Relaxed structures: In0.25Al0.625Ga0.125Sb/In0.875Al0.125As0.5625Sb0.4375 on InAs0.5625Sb0.4375(110)

Each layer is strained to the substrate's lattice, and an alloy is one quasirandom cell.

Bulk In0.875Al0.125As0.5625Sb0.4375, strained in its (110) plane (2 Al, 9 As, 14 In and 7 Sb atoms), relaxed in r2SCAN+rVV10:
32
Lattice="8.8798 0 0 0 12.558 0 0 0 8.7579" pbc="T T T"
In 0.068 0.096 1.13
As 2.197 4.654 1.133
Sb 6.665 11.009 1.144
In 4.352 0.023 1.223
As 6.691 4.57 1.247
In 4.456 6.111 1.197
In 8.868 6.13 1.216
As 2.195 11.057 1.179
As 4.518 1.727 3.24
Al 6.681 3.024 3.2
In 2.195 9.358 3.215
As 8.804 1.64 3.341
In 2.201 3.11 3.288
As 0.036 7.799 3.25
As 4.403 7.81 3.258
In 6.681 9.235 3.297
In 4.469 0.12 5.333
Al 8.87 0.232 5.432
Sb 6.67 4.613 5.356
As 2.201 4.677 5.424
In 0.085 6.243 5.362
In 4.346 6.223 5.376
Sb 2.117 11.144 5.411
Sb 6.782 11.102 5.404
As 0.032 1.548 7.598
In 2.118 3.22 7.646
In 6.669 9.428 7.628
Sb 4.414 1.62 7.689
Sb 0.035 7.785 7.701
Sb 4.402 7.806 7.69
In 6.77 3.129 7.76
In 2.205 9.57 7.757

A superlattice of the two layers (24 Al, 18 As, 4 Ga, 36 In and 46 Sb atoms), relaxed in r2SCAN:
128
Lattice="8.8798 0 0 0 12.558 0 0 0 35.1241" pbc="T T T"
In 0.027 0.094 0.947
Sb 2.196 4.805 1.072
Sb 6.681 4.848 1.104
Al 4.417 6.302 1.111
Sb 6.586 11.086 1.114
Ga 4.409 0.008 1.176
Al 0.021 6.337 1.184
Sb 2.285 10.998 1.228
Sb 4.361 7.82 3.341
Sb 4.442 1.49 3.377
Sb 8.874 1.553 3.358
In 2.234 3.203 3.378
In 6.642 3.22 3.393
Sb 0.082 7.851 3.39
Al 2.231 9.451 3.416
In 6.653 9.462 3.391
Al 0.011 0.043 5.557
Al 4.429 0.037 5.613
Al 0.01 6.359 5.619
Al 4.429 6.364 5.589
Sb 2.222 11.04 5.6
Sb 2.231 4.852 5.655
Sb 6.647 4.865 5.668
Sb 6.661 11.11 5.667
Sb 8.878 1.736 7.647
Sb 4.438 7.936 7.746
Sb 4.432 1.664 7.76
Al 2.23 3.221 7.755
Ga 6.64 3.225 7.771
Sb 0.001 7.96 7.769
Al 2.233 9.465 7.77
Al 6.646 9.459 7.751
Ga 4.424 0.042 9.894
In 0.014 0.053 9.907
Sb 2.218 4.821 9.885
Sb 6.662 4.833 9.906
Al 0.011 6.35 9.911
Al 4.43 6.345 9.91
Sb 6.569 11.047 9.864
Sb 2.308 10.976 9.968
Sb 4.445 1.481 12.124
Sb 0.082 7.849 12.131
In 2.244 3.212 12.202
In 6.639 3.227 12.231
Sb 4.363 7.809 12.16
Al 2.242 9.449 12.185
In 6.646 9.459 12.167
Sb 8.878 1.56 12.266
Al 0.024 0.037 14.438
Al 4.424 0.034 14.358
Al 0.026 6.366 14.36
Al 4.418 6.359 14.403
Sb 2.225 11.022 14.391
Sb 6.663 11.109 14.444
Sb 2.223 4.844 14.493
Sb 6.66 4.876 14.522
Sb 4.427 1.714 16.45
Sb 0.023 7.938 16.509
Sb 4.422 7.94 16.543
Al 6.663 9.413 16.493
Sb 0.019 1.698 16.553
Al 2.221 3.246 16.628
Ga 6.665 3.21 16.626
Al 2.221 9.518 16.622
As 2.222 10.956 18.637
As 6.667 4.504 18.748
As 2.225 4.614 18.676
In 4.469 6.107 18.736
In 8.86 6.089 18.681
Sb 6.656 10.908 18.654
In 4.371 12.55 18.695
In 0.068 12.534 18.812
Al 6.674 2.957 20.723
In 2.203 9.294 20.719
As 4.515 1.645 20.767
In 2.206 3.055 20.835
As 0.041 7.716 20.768
As 4.405 7.743 20.834
In 6.682 9.161 20.834
As 8.806 1.577 20.951
In 4.469 0.044 22.873
Sb 6.67 4.544 22.878
In 4.345 6.148 22.938
In 0.084 6.18 22.901
Sb 6.79 11.033 22.943
Sb 2.109 11.074 22.929
Al 8.869 0.173 23.021
As 2.198 4.607 22.978
As 0.031 1.483 25.168
Sb 4.416 1.539 25.241
In 2.122 3.147 25.197
Sb 4.401 7.742 25.244
In 6.667 9.367 25.175
In 6.766 3.063 25.287
Sb 0.031 7.717 25.251
In 2.203 9.504 25.282
In 0.067 0.02 27.438
As 2.198 4.598 27.43
As 6.686 4.51 27.527
In 4.455 6.057 27.516
In 8.867 6.072 27.542
Sb 6.664 10.935 27.462
As 2.195 10.983 27.471
In 4.351 12.514 27.554
Al 6.675 2.956 29.467
In 2.191 9.298 29.521
As 8.802 1.582 29.621
As 4.515 1.656 29.583
In 2.201 3.054 29.577
As 0.036 7.725 29.601
As 4.4 7.75 29.584
In 6.681 9.169 29.627
Sb 6.659 4.542 31.607
In 4.477 0.066 31.707
Al 8.858 0.176 31.698
As 2.206 4.621 31.712
In 0.069 6.175 31.735
In 4.356 6.158 31.698
Sb 6.783 11.039 31.736
Sb 2.114 11.103 31.703
As 0.019 1.526 33.817
In 2.134 3.144 33.906
In 6.749 3.081 34.007
Sb 4.417 7.757 34.008
In 6.653 9.423 34.008
In 2.219 9.477 34.002
Sb 4.419 1.515 34.124
Sb 0.015 7.763 34.072
